Relaxed crystal structures

Bi2Se3 (C2/m), relaxed in HSE06+D3:
{"group": "C2/m", "cell": {"a": 14.526, "b": 3.989, "c": 9.202, "beta": 93.41}, "sites": [["Bi", "4i", 0.02, 0, 0.2917], ["Bi", "4i", 0.231, 0, 0.7059], ["Se", "4i", 0.1704, 0, 0.1302], ["Se", "4i", 0.3612, 0, 0.5063], ["Se", "4i", 0.4299, 0, 0.1364]]}

Rb2YBiS4 (P2/m), relaxed in HSE06+D3:
{"group": "P2/m", "cell": {"a": 7.033, "b": 4.034, "c": 7.861, "beta": 107.09}, "sites": [["Bi", "1a", 0, 0, 0], ["Y", "1e", 0.5, 0.5, 0], ["Rb", "1f", 0, 0.5, 0.5], ["Rb", "1g", 0.5, 0, 0.5], ["S", "2m", 0.726, 0, 0.1969], ["S", "2n", 0.241, 0.5, 0.201]]}

KY2BiS6 (Cm), relaxed in HSE06+D3:
{"group": "Cm", "cell": {"a": 16.966, "b": 4.005, "c": 9.669, "beta": 128.79}, "sites": [["Bi", "2a", 0, 0, 0], ["Y", "2a", 0.6196, 0, 0.8165], ["Y", "2a", 0.3752, 0, 0.1635], ["K", "2a", 0.7757, 0, 0.4928], ["S", "2a", 0.4442, 0, 0.7503], ["S", "2a", 0.552, 0, 0.2375], ["S", "2a", 0.1861, 0, 0.066], ["S", "2a", 0.8118, 0, 0.9223], ["S", "2a", 0.086, 0, 0.5896], ["S", "2a", 0.9284, 0, 0.4044]]}

KBiSc2Se6 (Cm), relaxed in HSE06+D3:
{"group": "Cm", "cell": {"a": 17.286, "b": 3.955, "c": 9.58, "beta": 128.16}, "sites": [["Bi", "2a", 0, 0, 0], ["Sc", "2a", 0.6273, 0, 0.835], ["Sc", "2a", 0.3688, 0, 0.1486], ["K", "2a", 0.7699, 0, 0.4906], ["Se", "2a", 0.4511, 0, 0.7368], ["Se", "2a", 0.5459, 0, 0.2534], ["Se", "2a", 0.193, 0, 0.0867], ["Se", "2a", 0.8048, 0, 0.9018], ["Se", "2a", 0.0895, 0, 0.6037], ["Se", "2a", 0.917, 0, 0.3853]]}

CsBiSc2Se6 (Cm), relaxed in HSE06+D3:
{"group": "Cm", "cell": {"a": 17.47, "b": 3.965, "c": 9.61, "beta": 126.43}, "sites": [["Bi", "2a", 0, 0, 0], ["Sc", "2a", 0.632, 0, 0.8409], ["Sc", "2a", 0.3668, 0, 0.1571], ["Cs", "2a", 0.7637, 0, 0.5012], ["Se", "2a", 0.4612, 0, 0.7483], ["Se", "2a", 0.5348, 0, 0.2409], ["Se", "2a", 0.1904, 0, 0.0861], ["Se", "2a", 0.8081, 0, 0.9178], ["Se", "2a", 0.0908, 0, 0.6051], ["Se", "2a", 0.9232, 0, 0.397]]}

CsLu2BiSe6 (Cm), relaxed in HSE06+D3:
{"group": "Cm", "cell": {"a": 17.748, "b": 4.077, "c": 9.807, "beta": 126.27}, "sites": [["Bi", "2a", 0, 0, 0], ["Lu", "2a", 0.6296, 0, 0.8354], ["Lu", "2a", 0.3689, 0, 0.1594], ["Cs", "2a", 0.7655, 0, 0.5043], ["Se", "2a", 0.4567, 0, 0.7532], ["Se", "2a", 0.5395, 0, 0.2356], ["Se", "2a", 0.1889, 0, 0.0842], ["Se", "2a", 0.8104, 0, 0.9165], ["Se", "2a", 0.0908, 0, 0.5979], ["Se", "2a", 0.9256, 0, 0.4036]]}

RbBiTh2S6 (C2/m), relaxed in HSE06+D3:
{"group": "C2/m", "cell": {"a": 21.054, "b": 4.167, "c": 8.32, "beta": 122.61}, "sites": [["Bi", "2a", 0, 0, 0], ["Rb", "2c", 0, 0, 0.5], ["Th", "4i", 0.3215, 0, -0.0698], ["S", "4i", 0.4747, 0, 0.181], ["S", "4i", 0.8253, 0, 0.1646], ["S", "4i", 0.1587, 0, 0.2561]]}

FrLu2BiSe6 (Cm), relaxed in HSE06+D3:
{"group": "Cm", "cell": {"a": 17.799, "b": 4.081, "c": 9.821, "beta": 125.92}, "sites": [["Bi", "2a", 0, 0, 0], ["Lu", "2a", 0.6303, 0, 0.8362], ["Lu", "2a", 0.3682, 0, 0.1604], ["Fr", "2a", 0.7643, 0, 0.5049], ["Se", "2a", 0.4588, 0, 0.7557], ["Se", "2a", 0.537, 0, 0.2327], ["Se", "2a", 0.1881, 0, 0.0835], ["Se", "2a", 0.8108, 0, 0.9195], ["Se", "2a", 0.0908, 0, 0.5981], ["Se", "2a", 0.9268, 0, 0.4052]]}
